Relaxed point defects in Ti4C3 (C2/m)

Each is one defect in a periodic cell, named by the atoms that it adds and removes. Nearby atoms may have rearranged, and its site needn't be the most stable one. Unless it was free, the lattice is the bulk crystal's, which may come from another functional.

Fe in place of one Ti atom (C30FeTi39, net moment 1.3 μB), relaxed in PBEsol:
70
Lattice="3.141 -7.6816 4.6191 3.141 7.6816 4.6191 -4.7949 0 9.2651" pbc="T T T"
C 0.007 0.002 0.115
Fe 0.533 0.002 2.071
C 0.847 -1.497 3.333
C 0.847 1.501 3.333
Ti -0.909 -1.523 4.489
Ti -0.909 1.527 4.49
C -2.4 0.002 4.647
Ti 1.647 -3.055 4.72
Ti 1.633 0.002 4.692
Ti 1.647 3.059 4.72
C -0.142 -3.053 5.843
C -0.127 0.002 5.837
C -0.142 3.057 5.843
Ti 3.489 -4.612 6.724
Ti 3.495 -1.53 6.748
Ti 3.495 1.534 6.748
Ti 3.489 4.616 6.724
Ti -2.046 0.002 6.759
Ti 0.379 -4.578 7.13
Ti 0.39 -1.527 7.125
Ti 0.39 1.531 7.125
Ti 0.379 4.582 7.13
C 4.02 -3.074 8.012
C -1.519 -1.532 8.033
C 4.027 0.002 8.028
C -1.519 1.536 8.033
C 4.02 3.078 8.012
Ti 2.232 -3.074 9.129
Ti 2.236 0.002 9.149
Ti 2.233 3.078 9.129
Ti -3.308 -1.538 9.163
Ti -3.308 1.542 9.163
C 0.751 -4.609 9.25
C 0.754 -1.535 9.26
C 0.754 1.539 9.26
C 0.751 4.613 9.25
Ti -0.737 -3.068 9.376
Ti 4.797 -1.538 9.374
Ti -0.741 0.002 9.375
Ti 4.797 1.542 9.374
Ti -0.737 3.072 9.376
C -2.532 -3.069 10.495
C 3.026 -1.541 10.492
C -2.514 0.002 10.486
C 3.026 1.545 10.492
C -2.532 3.073 10.495
Ti 1.088 -4.616 11.381
Ti 1.1 -1.535 11.384
Ti 1.1 1.539 11.384
Ti 1.088 4.62 11.381
Ti -2.007 -4.603 11.763
Ti -2.007 -1.538 11.762
Ti 3.547 0.002 11.759
Ti -2.007 1.542 11.762
Ti -2.007 4.607 11.763
C 1.624 -3.077 12.652
C 1.632 0.002 12.654
C 1.624 3.081 12.652
Ti -0.165 -3.064 13.766
Ti -0.158 0.002 13.783
Ti -0.165 3.068 13.766
C -1.654 -4.605 13.875
C -1.653 -1.531 13.881
C -1.653 1.535 13.881
C -1.654 4.609 13.875
Ti 2.4 -1.537 13.998
Ti 2.4 1.541 13.998
C 0.616 -1.522 15.126
C 0.616 1.526 15.126
Ti 1.145 0.002 16.434

Fe in place of one C atom (C29FeTi40), relaxed in PBEsol:
70
Lattice="3.141 -7.6816 4.6191 3.141 7.6816 4.6191 -4.7949 0 9.2651" pbc="T T T"
Fe 0 0 0
Ti 0.279 0 2.277
C 0.877 -1.544 3.428
C 0.877 1.544 3.428
Ti -0.914 -1.538 4.539
Ti -0.914 1.538 4.539
C 3.141 -4.549 4.619
C 3.141 -1.527 4.619
C -2.397 0 4.633
C 3.141 1.527 4.619
C 3.141 4.549 4.619
Ti 1.656 -3.046 4.753
Ti 1.67 0 4.787
Ti 1.656 3.046 4.753
C -0.134 -3.069 5.866
C -0.139 0 5.875
C -0.134 3.069 5.866
Ti 3.493 -4.616 6.733
Ti 3.493 4.616 6.733
Ti 3.522 -1.504 6.755
Ti -2.04 0 6.769
Ti 3.522 1.504 6.755
Ti 0.381 -4.604 7.131
Ti 0.41 -1.53 7.133
Ti 0.41 1.53 7.133
Ti 0.381 4.604 7.131
C 4.001 -3.09 7.998
C -1.488 -1.543 8.031
C -1.488 1.543 8.031
C 4.001 3.09 7.998
C 4.265 0 8.13
Ti 2.214 -3.09 9.125
Ti -3.237 -1.689 9.116
Ti 2.243 0 9.112
Ti -3.237 1.689 9.116
Ti 2.214 3.09 9.125
C 0.744 -4.617 9.252
C 0.744 -1.531 9.252
C 0.744 1.531 9.252
C 0.744 4.617 9.252
Ti -0.727 -3.09 9.379
Ti 4.724 -1.689 9.388
Ti -0.756 0 9.391
Ti 4.724 1.689 9.388
Ti -0.727 3.09 9.379
C -2.778 0 10.373
C -2.514 -3.09 10.505
C 2.975 -1.543 10.473
C 2.975 1.543 10.473
C -2.514 3.09 10.505
Ti 1.106 -4.604 11.373
Ti 1.078 -1.53 11.37
Ti 1.078 1.53 11.37
Ti 1.106 4.604 11.373
Ti -2.035 -1.504 11.748
Ti 3.527 0 11.734
Ti -2.035 1.504 11.748
Ti -2.006 -4.616 11.771
Ti -2.006 4.616 11.771
C 1.621 -3.069 12.637
C 1.626 0 12.629
C 1.621 3.069 12.637
Ti -0.183 0 13.716
Ti -0.169 -3.046 13.75
Ti -0.169 3.046 13.75
Ti 2.401 -1.538 13.964
Ti 2.401 1.538 13.964
C 0.61 -1.544 15.075
C 0.61 1.544 15.075
Ti 1.208 0 16.227
